Relaxed structures from a DFT study of Ti at the (20-21)[1-210] symmetric tilt grain boundary in hcp Ru

They can include metastable forms and reference structures, such as a clean host or a free molecule. Learned potentials proposed many of the starting structures, and made any amorphous part.

A periodic cell (Ru131Ti), relaxed in r2SCAN with the first 18 atoms held:
132
Lattice="8.1123 0 0 -4.0562 8.8405 0 0 0 25.0707" pbc="T T T"
Ru 1.352 1.648 0
Ru 4.056 1.648 0
Ru 6.76 1.648 0
Ru -1.352 8.221 0
Ru 1.352 8.221 0
Ru 4.056 8.221 0
Ru -1.352 4.112 1.175
Ru 1.352 4.112 1.175
Ru 4.056 4.112 1.175
Ru -2.704 6.351 1.331
Ru 0 6.351 1.331
Ru 2.704 6.351 1.331
Ru -2.704 6.351 23.74
Ru 0 6.351 23.74
Ru 2.704 6.351 23.74
Ru -1.352 4.112 23.895
Ru 1.352 4.112 23.895
Ru 4.056 4.112 23.895
Ru 1.349 0.003 2.204
Ru 4.053 0.003 2.203
Ru 6.757 0.003 2.204
Ru 0 2.246 2.366
Ru 2.704 2.247 2.364
Ru 5.408 2.246 2.364
Ru -0.001 4.713 3.386
Ru 2.7 4.712 3.386
Ru 5.409 4.712 3.386
Ru -1.353 6.993 3.516
Ru 1.351 6.992 3.517
Ru 4.056 6.992 3.52
Ru -0.003 0.611 4.479
Ru 2.701 0.61 4.48
Ru 5.405 0.611 4.479
Ru 1.352 2.861 4.656
Ru 4.056 2.863 4.659
Ru 6.761 2.861 4.656
Ru -1.358 5.35 5.61
Ru 1.35 5.35 5.61
Ru 4.052 5.352 5.617
Ru -2.705 7.609 5.8
Ru 0.001 7.609 5.803
Ru 2.705 7.609 5.799
Ru 1.347 1.227 6.726
Ru 4.052 1.228 6.727
Ru 6.757 1.227 6.726
Ru 0.001 3.485 6.914
Ru 2.706 3.486 6.911
Ru 5.408 3.485 6.911
Ru -2.704 5.974 7.87
Ru -0.003 5.973 7.875
Ru 2.699 5.974 7.87
Ru -1.352 8.229 8.05
Ru 1.351 8.228 8.05
Ru 4.056 8.225 8.051
Ru -0.004 1.834 9.016
Ru 2.7 1.851 9.01
Ru 5.406 1.852 9.01
Ru -1.354 4.11 9.138
Ru 1.351 4.111 9.137
Ru 4.054 4.124 9.147
Ru -1.364 6.58 10.14
Ru 1.357 6.58 10.14
Ru 4.053 6.585 10.169
Ru -2.698 8.825 10.337
Ru -0.001 8.835 10.323
Ru 2.697 8.824 10.337
Ru 1.347 2.485 11.195
Ru 4.051 2.48 11.198
Ru 6.755 2.485 11.195
Ru -0.001 4.709 11.369
Ru 2.697 4.728 11.358
Ru 5.412 4.728 11.357
Ru -0.001 0.623 12.536
Ru 2.684 0.658 12.536
Ru 5.425 0.659 12.536
Ru -2.694 7.197 12.535
Ti -0.006 7.165 12.535
Ru 2.684 7.199 12.534
Ru -0.001 4.708 13.701
Ru 2.698 4.727 13.713
Ru 5.412 4.727 13.713
Ru 1.349 2.482 13.876
Ru 4.053 2.478 13.873
Ru 6.756 2.482 13.877
Ru -2.699 8.822 14.734
Ru -0.001 8.833 14.748
Ru 2.697 8.822 14.734
Ru -1.363 6.578 14.931
Ru 1.358 6.578 14.93
Ru 4.055 6.584 14.903
Ru -1.354 4.109 15.933
Ru 1.352 4.11 15.934
Ru 4.055 4.123 15.923
Ru -0.002 1.833 16.055
Ru 5.407 1.85 16.061
Ru 2.701 1.85 16.061
Ru -1.353 8.228 17.021
Ru 1.35 8.227 17.021
Ru 4.056 8.223 17.02
Ru -2.704 5.974 17.2
Ru -0.002 5.972 17.196
Ru 2.699 5.974 17.201
Ru 0.001 3.485 18.157
Ru 2.705 3.485 18.16
Ru 5.408 3.485 18.16
Ru 1.348 1.226 18.344
Ru 4.053 1.227 18.343
Ru 6.758 1.225 18.344
Ru -2.705 7.609 19.271
Ru 0 7.609 19.268
Ru 2.705 7.609 19.272
Ru -1.357 5.349 19.46
Ru 1.351 5.349 19.46
Ru 4.053 5.351 19.454
Ru 1.352 2.86 20.415
Ru 4.056 2.862 20.412
Ru 6.761 2.86 20.415
Ru -0.001 0.611 20.591
Ru 2.703 0.61 20.591
Ru 5.406 0.611 20.591
Ru -1.353 6.993 21.555
Ru 1.351 6.993 21.555
Ru 4.055 6.992 21.551
Ru -0.001 4.713 21.684
Ru 2.701 4.712 21.684
Ru 5.409 4.712 21.684
Ru -0.001 2.246 22.705
Ru 2.703 2.246 22.706
Ru 5.407 2.246 22.706
Ru 1.349 0.003 22.867
Ru 4.054 0.003 22.867
Ru 6.758 0.003 22.867

A periodic cell (Ru131Ti), relaxed in r2SCAN with the first 18 atoms held:
132
Lattice="8.1123 0 0 -4.0562 8.8405 0 0 0 25.0707" pbc="T T T"
Ru 1.352 1.648 0
Ru 4.056 1.648 0
Ru 6.76 1.648 0
Ru -1.352 8.221 0
Ru 1.352 8.221 0
Ru 4.056 8.221 0
Ru -1.352 4.112 1.175
Ru 1.352 4.112 1.175
Ru 4.056 4.112 1.175
Ru -2.704 6.351 1.331
Ru 0 6.351 1.331
Ru 2.704 6.351 1.331
Ru -2.704 6.351 23.74
Ru 0 6.351 23.74
Ru 2.704 6.351 23.74
Ru -1.352 4.112 23.895
Ru 1.352 4.112 23.895
Ru 4.056 4.112 23.895
Ru 1.349 0.007 2.203
Ru 4.051 0.007 2.203
Ru 6.76 0.007 2.203
Ru 0.001 2.251 2.365
Ru 2.703 2.251 2.365
Ru 5.408 2.251 2.37
Ru -0.002 4.72 3.385
Ru 2.703 4.72 3.385
Ru 5.407 4.718 3.386
Ru -1.353 7.001 3.516
Ru 1.351 7.003 3.52
Ru 4.056 7.002 3.516
Ru -0.005 0.623 4.476
Ru 2.703 0.623 4.476
Ru 5.405 0.626 4.485
Ru 1.352 2.875 4.659
Ru 4.057 2.874 4.659
Ru 6.759 2.873 4.659
Ru -1.357 5.365 5.611
Ru 1.348 5.365 5.614
Ru 4.053 5.365 5.611
Ru -2.704 7.624 5.803
Ru 0.001 7.626 5.799
Ru 2.705 7.626 5.799
Ru 1.348 1.247 6.736
Ru 4.045 1.249 6.732
Ru 6.763 1.249 6.732
Ru 0.001 3.508 6.912
Ru 2.704 3.507 6.912
Ru 5.408 3.51 6.91
Ru -2.707 5.986 7.875
Ru -0.004 6.001 7.867
Ru 2.703 6.002 7.868
Ru 1.352 8.246 8.044
Ru -1.355 8.237 8.051
Ru 4.058 8.237 8.051
Ru -0.014 1.863 8.992
Ru 2.711 1.863 8.991
Ru 5.404 1.855 9.019
Ru -1.343 4.128 9.155
Ru 4.044 4.128 9.156
Ru 1.35 4.15 9.157
Ru -1.365 6.637 10.143
Ru 1.349 6.623 10.14
Ru 4.062 6.636 10.142
Ru 1.351 0.032 10.339
Ru 4.046 0.031 10.334
Ru 6.769 0.031 10.335
Ru 4.043 2.502 11.209
Ru 6.762 2.503 11.209
Ti 1.346 2.571 11.338
Ru -0.028 4.816 11.319
Ru 2.728 4.816 11.32
Ru 5.407 4.76 11.33
Ru -0.025 0.599 12.55
Ru 5.406 0.613 12.536
Ru -2.708 7.194 12.529
Ru 2.727 0.599 12.55
Ru 0 7.185 12.555
Ru 2.696 7.186 12.557
Ru 0.01 4.673 13.684
Ru 2.694 4.673 13.685
Ru 5.407 4.69 13.688
Ru 1.348 2.439 13.93
Ru 4.045 2.454 13.875
Ru 6.765 2.454 13.875
Ru -2.705 8.797 14.75
Ru 0.004 8.803 14.755
Ru 2.7 8.803 14.756
Ru -1.351 6.55 14.89
Ru 1.351 6.548 14.895
Ru 4.052 6.549 14.891
Ru -1.353 4.105 15.924
Ru 1.351 4.103 15.941
Ru 4.054 4.104 15.925
Ru -0.005 1.817 16.081
Ru 2.706 1.817 16.081
Ru 5.407 1.826 16.055
Ru -1.353 8.196 17.019
Ru 1.351 8.2 17.016
Ru 4.055 8.197 17.019
Ru -2.707 5.95 17.195
Ru -0.004 5.951 17.199
Ru 2.703 5.951 17.199
Ru -0.001 3.469 18.159
Ru 2.705 3.468 18.159
Ru 5.409 3.466 18.153
Ru 1.349 1.205 18.344
Ru 4.052 1.206 18.345
Ru 6.758 1.206 18.345
Ru -2.704 7.592 19.27
Ru 0.001 7.593 19.271
Ru 2.704 7.593 19.272
Ru -1.356 5.334 19.455
Ru 1.349 5.337 19.456
Ru 4.054 5.334 19.455
Ru 1.352 2.849 20.413
Ru 4.057 2.848 20.413
Ru 6.759 2.848 20.414
Ru -0.002 0.599 20.591
Ru 2.703 0.599 20.591
Ru 5.406 0.598 20.593
Ru -1.353 6.983 21.553
Ru 1.351 6.983 21.555
Ru 4.055 6.983 21.553
Ru -0.001 4.704 21.683
Ru 2.703 4.704 21.683
Ru 5.407 4.705 21.683
Ru -0.001 2.242 22.706
Ru 2.703 2.242 22.706
Ru 5.407 2.242 22.707
Ru -2.706 8.838 22.866
Ru -0.002 8.839 22.866
Ru 2.702 8.838 22.866

A periodic cell (Ru131Ti), relaxed in r2SCAN with the first 18 atoms held:
132
Lattice="8.1123 0 0 -4.0562 8.8405 0 0 0 25.0707" pbc="T T T"
Ru 1.352 1.648 0
Ru 4.056 1.648 0
Ru 6.76 1.648 0
Ru -1.352 8.221 0
Ru 1.352 8.221 0
Ru 4.056 8.221 0
Ru -1.352 4.112 1.175
Ru 1.352 4.112 1.175
Ru 4.056 4.112 1.175
Ru -2.704 6.351 1.331
Ru 0 6.351 1.331
Ru 2.704 6.351 1.331
Ru -2.704 6.351 23.74
Ru 0 6.351 23.74
Ru 2.704 6.351 23.74
Ru -1.352 4.112 23.895
Ru 1.352 4.112 23.895
Ru 4.056 4.112 23.895
Ru 1.348 0.004 2.206
Ru 4.054 0.004 2.204
Ru 6.759 0.003 2.206
Ru 0 2.249 2.367
Ru 2.704 2.246 2.366
Ru 5.408 2.246 2.365
Ru -0.001 4.715 3.388
Ru 2.704 4.715 3.388
Ru 5.406 4.715 3.388
Ru -1.353 6.994 3.517
Ru 1.352 6.995 3.516
Ru 4.056 6.997 3.528
Ru -0.003 0.614 4.48
Ru 2.701 0.614 4.481
Ru 5.406 0.614 4.481
Ru 1.352 2.865 4.656
Ru 4.056 2.862 4.661
Ru 6.761 2.865 4.656
Ru -1.355 5.354 5.613
Ru 1.347 5.354 5.612
Ru 4.053 5.351 5.616
Ru -2.706 7.613 5.8
Ru 0 7.614 5.805
Ru 2.707 7.613 5.8
Ru 1.345 1.234 6.729
Ru 4.052 1.227 6.736
Ru 6.758 1.234 6.729
Ru 0.001 3.49 6.919
Ru 2.707 3.494 6.907
Ru 5.406 3.494 6.908
Ru -2.708 5.971 7.874
Ru -0.002 5.985 7.878
Ru 2.702 5.972 7.874
Ru -1.35 8.227 8.043
Ru 1.351 8.227 8.043
Ru 4.056 8.215 8.06
Ru -0.004 1.856 9.014
Ru 2.696 1.863 9.008
Ru 5.411 1.864 9.009
Ru -1.349 4.124 9.146
Ru 1.347 4.124 9.147
Ru 4.055 4.104 9.153
Ru -1.356 6.567 10.171
Ru 1.352 6.567 10.172
Ru 4.053 6.58 10.168
Ru -2.727 8.835 10.339
Ti 0 8.822 10.343
Ru 2.727 8.834 10.338
Ru 1.352 2.475 11.205
Ru 4.051 2.486 11.207
Ru 6.75 2.475 11.205
Ru -0.001 4.726 11.36
Ru 2.7 4.729 11.366
Ru 5.41 4.729 11.365
Ru -0.001 0.615 12.547
Ru 2.693 0.613 12.542
Ru 5.414 0.613 12.54
Ru -2.703 7.191 12.533
Ru -0.005 7.153 12.539
Ru 2.694 7.191 12.533
Ru -0.002 4.71 13.724
Ru 2.7 4.722 13.712
Ru 5.409 4.723 13.711
Ru 1.353 2.483 13.871
Ru 4.052 2.473 13.868
Ru 6.753 2.482 13.87
Ru -2.704 8.823 14.749
Ru -0.001 8.821 14.735
Ru 2.702 8.822 14.748
Ru -1.356 6.582 14.917
Ru 1.351 6.583 14.916
Ru 4.054 6.583 14.903
Ru -1.356 4.116 15.93
Ru 1.352 4.117 15.93
Ru 4.055 4.115 15.922
Ru -0.002 1.838 16.056
Ru 2.703 1.838 16.057
Ru 5.405 1.838 16.057
Ru -1.353 8.22 17.023
Ru 1.349 8.22 17.023
Ru 4.054 8.222 17.015
Ru -2.708 5.97 17.198
Ru -0.003 5.969 17.2
Ru 2.701 5.97 17.198
Ru 0 3.481 18.155
Ru 2.705 3.483 18.156
Ru 5.407 3.482 18.156
Ru 1.349 1.223 18.342
Ru 4.053 1.222 18.342
Ru 6.757 1.223 18.342
Ru -2.704 7.605 19.269
Ru 0 7.606 19.27
Ru 2.704 7.606 19.269
Ru -1.356 5.346 19.456
Ru 1.349 5.346 19.456
Ru 4.053 5.347 19.456
Ru 1.352 2.859 20.413
Ru 4.056 2.858 20.412
Ru 6.76 2.859 20.413
Ru -0.002 0.608 20.589
Ru 2.702 0.609 20.59
Ru 5.406 0.609 20.59
Ru -1.354 6.991 21.553
Ru 1.351 6.991 21.553
Ru 4.055 6.991 21.554
Ru -0.001 4.711 21.683
Ru 2.703 4.711 21.683
Ru 5.407 4.711 21.683
Ru -0.001 2.246 22.704
Ru 2.703 2.246 22.704
Ru 5.407 2.245 22.705
Ru 1.35 0.002 22.867
Ru 4.054 0.002 22.867
Ru 6.758 0.002 22.867

A periodic cell (Ru131Ti), relaxed in r2SCAN with the first 18 atoms held:
132
Lattice="8.1123 0 0 -4.0562 8.8405 0 0 0 25.0707" pbc="T T T"
Ru 1.352 1.648 0
Ru 4.056 1.648 0
Ru 6.76 1.648 0
Ru -1.352 8.221 0
Ru 1.352 8.221 0
Ru 4.056 8.221 0
Ru -1.352 4.112 1.175
Ru 1.352 4.112 1.175
Ru 4.056 4.112 1.175
Ru -2.704 6.351 1.331
Ru 0 6.351 1.331
Ru 2.704 6.351 1.331
Ru -2.704 6.351 23.74
Ru 0 6.351 23.74
Ru 2.704 6.351 23.74
Ru -1.352 4.112 23.895
Ru 1.352 4.112 23.895
Ru 4.056 4.112 23.895
Ru -2.708 8.838 2.205
Ru -0.003 8.839 2.204
Ru 2.702 8.839 2.205
Ru 0 2.242 2.363
Ru 2.703 2.242 2.364
Ru 5.408 2.242 2.364
Ru -0.001 4.705 3.387
Ru 2.703 4.707 3.389
Ru 5.406 4.707 3.389
Ru -1.353 6.984 3.519
Ru 1.351 6.985 3.519
Ru 4.056 6.986 3.52
Ru -0.003 0.603 4.48
Ru 2.702 0.601 4.482
Ru 5.403 0.602 4.482
Ru 1.353 2.851 4.657
Ru 4.056 2.854 4.663
Ru 6.759 2.851 4.657
Ru -1.357 5.338 5.615
Ru 1.347 5.338 5.615
Ru 4.052 5.339 5.616
Ru -2.704 7.597 5.802
Ru 0 7.592 5.804
Ru 2.704 7.596 5.801
Ru 1.349 1.211 6.725
Ru 4.052 1.206 6.729
Ru 6.755 1.211 6.726
Ru -0.001 3.471 6.915
Ru 2.702 3.473 6.916
Ru 5.41 3.473 6.915
Ru -2.706 5.96 7.874
Ru -0.004 5.95 7.887
Ru 2.698 5.96 7.873
Ru -1.349 8.206 8.055
Ru 1.347 8.206 8.055
Ru 4.056 8.208 8.052
Ru -0.004 1.837 9.013
Ru 2.704 1.819 9.008
Ru 5.4 1.817 9.008
Ru -1.352 4.098 9.134
Ru 1.348 4.098 9.133
Ru 4.054 4.099 9.135
Ru -1.353 6.562 10.186
Ru 1.344 6.563 10.186
Ru 4.051 6.585 10.155
Ru -2.705 8.803 10.325
Ru -0.002 8.789 10.346
Ru 2.702 8.803 10.326
Ru 1.352 2.434 11.186
Ru 6.748 2.434 11.186
Ru 4.05 2.459 11.191
Ru 2.739 4.709 11.352
Ru 5.366 4.71 11.351
Ti -0.005 4.635 11.451
Ru -0.002 0.618 12.532
Ru 2.705 0.622 12.543
Ru 5.402 0.622 12.543
Ru -2.704 7.192 12.532
Ru 2.694 7.193 12.533
Ru -0.004 7.191 12.552
Ru 2.684 4.744 13.698
Ru 5.428 4.744 13.697
Ru 0 4.784 13.793
Ru 1.338 2.509 13.854
Ru 4.054 2.499 13.86
Ru 6.769 2.508 13.854
Ru 1.346 0.017 14.743
Ru 4.056 0.019 14.74
Ru 6.765 0.016 14.743
Ru -1.37 6.632 14.918
Ru 1.367 6.633 14.918
Ru 4.054 6.605 14.897
Ru -1.364 4.139 15.931
Ru 1.363 4.138 15.932
Ru 4.056 4.143 15.917
Ru -0.001 1.86 16.056
Ru 2.703 1.865 16.051
Ru 5.406 1.865 16.05
Ru -1.354 8.242 17.022
Ru 1.352 8.242 17.023
Ru 4.056 8.242 17.017
Ru -2.708 5.993 17.2
Ru -0.002 5.989 17.198
Ru 2.705 5.994 17.2
Ru 0 3.501 18.158
Ru 2.706 3.502 18.152
Ru 5.408 3.502 18.152
Ru 1.349 1.242 18.34
Ru 4.053 1.242 18.34
Ru 6.758 1.242 18.34
Ru -2.704 7.622 19.269
Ru 0.001 7.622 19.269
Ru 2.705 7.622 19.269
Ru -1.356 5.362 19.455
Ru 1.35 5.363 19.455
Ru 4.054 5.36 19.457
Ru 1.353 2.872 20.41
Ru 4.057 2.87 20.414
Ru 6.76 2.872 20.411
Ru -0.001 0.621 20.59
Ru 2.703 0.621 20.589
Ru 5.407 0.621 20.59
Ru -1.353 7 21.553
Ru 1.351 7 21.553
Ru 4.055 7 21.553
Ru -0.001 4.719 21.683
Ru 2.704 4.719 21.683
Ru 5.407 4.719 21.683
Ru -0.001 2.251 22.702
Ru 2.704 2.251 22.702
Ru 5.408 2.25 22.702
Ru 1.35 0.007 22.867
Ru 4.054 0.006 22.867
Ru 6.758 0.006 22.867

A periodic cell (Ru131Ti), relaxed in r2SCAN with the first 18 atoms held:
132
Lattice="8.1123 0 0 -4.0562 8.8405 0 0 0 25.0707" pbc="T T T"
Ru 1.352 1.648 0
Ru 4.056 1.648 0
Ru 6.76 1.648 0
Ru -1.352 8.221 0
Ru 1.352 8.221 0
Ru 4.056 8.221 0
Ru -1.352 4.112 1.175
Ru 1.352 4.112 1.175
Ru 4.056 4.112 1.175
Ru -2.704 6.351 1.331
Ru 0 6.351 1.331
Ru 2.704 6.351 1.331
Ru -2.704 6.351 23.74
Ru 0 6.351 23.74
Ru 2.704 6.351 23.74
Ru -1.352 4.112 23.895
Ru 1.352 4.112 23.895
Ru 4.056 4.112 23.895
Ru 1.351 0.003 2.203
Ru 4.053 0.005 2.209
Ru 6.756 0.003 2.203
Ru 0 2.247 2.366
Ru 2.705 2.247 2.365
Ru 5.407 2.247 2.365
Ru -0.002 4.714 3.387
Ru 2.703 4.713 3.387
Ru 5.406 4.713 3.386
Ru -1.353 6.993 3.518
Ru 1.352 6.993 3.517
Ru 4.055 6.993 3.519
Ru -0.003 0.611 4.484
Ru 2.697 0.613 4.48
Ru 5.409 0.613 4.48
Ru 1.352 2.862 4.659
Ru 4.056 2.863 4.66
Ru 6.759 2.862 4.659
Ru 4.052 5.344 5.618
Ru -1.362 5.359 5.611
Ru 1.353 5.359 5.611
Ru -2.704 7.604 5.805
Ru 0 7.611 5.802
Ru 2.704 7.603 5.805
Ru 1.355 1.228 6.728
Ru 4.051 1.218 6.737
Ru 6.749 1.228 6.728
Ru 0 3.511 6.902
Ru 2.697 3.481 6.92
Ru 5.415 3.481 6.92
Ru -2.706 5.974 7.869
Ru -0.003 5.963 7.876
Ru 2.7 5.974 7.869
Ru -1.358 8.226 8.061
Ru 1.357 8.226 8.06
Ru 4.055 8.207 8.062
Ti -0.005 1.845 9.025
Ru 2.716 1.841 9.011
Ru 5.387 1.841 9.012
Ru -1.36 4.143 9.145
Ru 1.355 4.143 9.145
Ru 4.054 4.122 9.149
Ru -1.35 6.584 10.169
Ru 1.341 6.584 10.169
Ru 4.053 6.605 10.162
Ru -2.7 8.816 10.34
Ru -0.001 8.824 10.341
Ru 2.696 8.816 10.34
Ru 1.344 2.486 11.226
Ru 4.049 2.492 11.207
Ru 6.755 2.486 11.227
Ru -0.002 4.703 11.359
Ru 2.7 4.73 11.358
Ru 5.407 4.729 11.359
Ru -0.002 0.613 12.536
Ru 2.706 0.61 12.544
Ru 5.403 0.61 12.544
Ru -2.708 7.18 12.55
Ru -0.005 7.18 12.533
Ru 2.699 7.179 12.551
Ru -0.001 4.723 13.717
Ru 2.702 4.718 13.715
Ru 5.408 4.717 13.714
Ru 1.349 2.48 13.876
Ru 4.052 2.481 13.869
Ru 6.756 2.48 13.877
Ru -2.703 8.829 14.743
Ru -0.001 8.828 14.746
Ru 2.701 8.829 14.743
Ru -1.354 6.585 14.907
Ru 1.35 6.585 14.908
Ru 4.054 6.585 14.9
Ru -1.355 4.122 15.927
Ru 1.353 4.122 15.928
Ru 4.055 4.12 15.929
Ru -0.002 1.842 16.049
Ru 2.702 1.84 16.06
Ru 5.406 1.841 16.059
Ru -1.354 8.221 17.021
Ru 1.351 8.222 17.021
Ru 4.055 8.221 17.018
Ru -2.707 5.971 17.2
Ru -0.003 5.971 17.199
Ru 2.701 5.971 17.2
Ru 0 3.482 18.155
Ru 2.704 3.483 18.156
Ru 5.409 3.483 18.156
Ru 1.349 1.224 18.343
Ru 4.053 1.224 18.342
Ru 6.756 1.224 18.343
Ru -2.704 7.607 19.269
Ru 0 7.607 19.269
Ru 2.705 7.607 19.269
Ru -1.355 5.348 19.456
Ru 1.349 5.348 19.456
Ru 4.053 5.348 19.455
Ru 1.352 2.86 20.412
Ru 4.056 2.86 20.412
Ru 6.761 2.86 20.412
Ru -0.001 0.61 20.589
Ru 2.702 0.61 20.59
Ru 5.407 0.61 20.59
Ru -1.353 6.992 21.553
Ru 1.351 6.992 21.553
Ru 4.055 6.992 21.553
Ru -0.001 4.712 21.683
Ru 2.703 4.712 21.683
Ru 5.408 4.712 21.683
Ru -0.001 2.246 22.705
Ru 2.704 2.246 22.704
Ru 5.407 2.246 22.704
Ru 1.351 0.002 22.867
Ru 4.054 0.002 22.867
Ru 6.758 0.002 22.867

A periodic cell (Ru131Ti), relaxed in r2SCAN with the first 18 atoms held:
132
Lattice="8.1123 0 0 -4.0562 8.8405 0 0 0 25.0707" pbc="T T T"
Ru 1.352 1.648 0
Ru 4.056 1.648 0
Ru 6.76 1.648 0
Ru -1.352 8.221 0
Ru 1.352 8.221 0
Ru 4.056 8.221 0
Ru -1.352 4.112 1.175
Ru 1.352 4.112 1.175
Ru 4.056 4.112 1.175
Ru -2.704 6.351 1.331
Ru 0 6.351 1.331
Ru 2.704 6.351 1.331
Ru -2.704 6.351 23.74
Ru 0 6.351 23.74
Ru 2.704 6.351 23.74
Ru -1.352 4.112 23.895
Ru 1.352 4.112 23.895
Ru 4.056 4.112 23.895
Ru 1.35 0 2.204
Ru 4.054 0.001 2.204
Ru 6.758 0.002 2.204
Ru 0 2.245 2.363
Ru 2.703 2.245 2.364
Ru 5.408 2.247 2.368
Ru -0.003 4.709 3.385
Ru 2.705 4.709 3.385
Ru 5.407 4.714 3.392
Ru -1.353 6.991 3.517
Ru 1.352 6.99 3.518
Ru 4.056 6.991 3.517
Ru -0.003 0.607 4.48
Ru 2.701 0.608 4.479
Ru 5.405 0.608 4.481
Ru 1.352 2.857 4.658
Ru 4.058 2.857 4.655
Ru 6.76 2.856 4.655
Ru -1.353 5.345 5.613
Ru 1.348 5.345 5.615
Ru 4.05 5.346 5.613
Ru -2.704 7.606 5.801
Ru 0 7.604 5.801
Ru 2.704 7.604 5.801
Ru 1.349 1.216 6.734
Ru 4.048 1.226 6.726
Ru 6.761 1.226 6.726
Ru -0.001 3.474 6.914
Ru 2.705 3.474 6.914
Ru 5.408 3.482 6.915
Ru -2.707 5.96 7.876
Ru -0.01 5.963 7.866
Ru 2.709 5.963 7.865
Ru 1.352 8.226 8.045
Ru -1.346 8.209 8.057
Ru 4.05 8.209 8.057
Ru -0.005 1.835 9.004
Ru 2.702 1.835 9.004
Ru 5.404 1.823 9.02
Ru -1.348 4.12 9.144
Ru 1.35 4.1 9.134
Ru 4.049 4.12 9.144
Ru -1.372 6.572 10.16
Ti 1.348 6.6 10.213
Ru 4.067 6.572 10.16
Ru 4.048 0.007 10.326
Ru 6.764 0.007 10.327
Ru -2.706 8.831 10.33
Ru 1.346 2.49 11.188
Ru 4.05 2.477 11.205
Ru 6.755 2.476 11.206
Ru -0.011 4.7 11.366
Ru 2.71 4.7 11.367
Ru 5.406 4.705 11.367
Ru 0.004 0.622 12.539
Ru 2.696 0.621 12.54
Ru 5.406 0.604 12.537
Ru -2.709 7.19 12.524
Ru -0.015 7.194 12.58
Ru 2.71 7.194 12.579
Ru -0.001 4.739 13.724
Ru 2.702 4.739 13.725
Ru 5.407 4.737 13.716
Ru 1.348 2.492 13.863
Ru 4.052 2.491 13.864
Ru 6.756 2.491 13.864
Ru 1.351 0.005 14.747
Ru 4.055 0.007 14.751
Ru 6.759 0.006 14.751
Ru -1.356 6.6 14.915
Ru 1.35 6.606 14.903
Ru 4.055 6.599 14.915
Ru -1.354 4.129 15.925
Ru 1.35 4.134 15.925
Ru 4.054 4.129 15.926
Ru -0.001 1.852 16.058
Ru 2.701 1.852 16.058
Ru 5.406 1.853 16.055
Ru -1.354 8.232 17.024
Ru 1.351 8.23 17.021
Ru 4.056 8.232 17.024
Ru -2.707 5.98 17.2
Ru -0.005 5.98 17.204
Ru 2.703 5.981 17.204
Ru 0 3.491 18.156
Ru 2.704 3.492 18.156
Ru 5.409 3.49 18.156
Ru 1.349 1.233 18.343
Ru 4.053 1.233 18.344
Ru 6.757 1.232 18.344
Ru -2.704 7.614 19.27
Ru 0.001 7.614 19.271
Ru 2.704 7.614 19.271
Ru -1.355 5.354 19.456
Ru 1.349 5.354 19.457
Ru 4.052 5.354 19.456
Ru 1.352 2.865 20.413
Ru 4.056 2.865 20.413
Ru 6.76 2.865 20.413
Ru -0.001 0.615 20.591
Ru 2.703 0.615 20.591
Ru 5.407 0.615 20.59
Ru -1.353 6.995 21.554
Ru 1.351 6.995 21.554
Ru 4.055 6.995 21.554
Ru -0.002 4.715 21.683
Ru 2.703 4.715 21.683
Ru 5.407 4.715 21.684
Ru -0.001 2.248 22.704
Ru 2.703 2.248 22.704
Ru 5.407 2.248 22.704
Ru 1.35 0.004 22.867
Ru 4.054 0.004 22.868
Ru 6.759 0.004 22.868
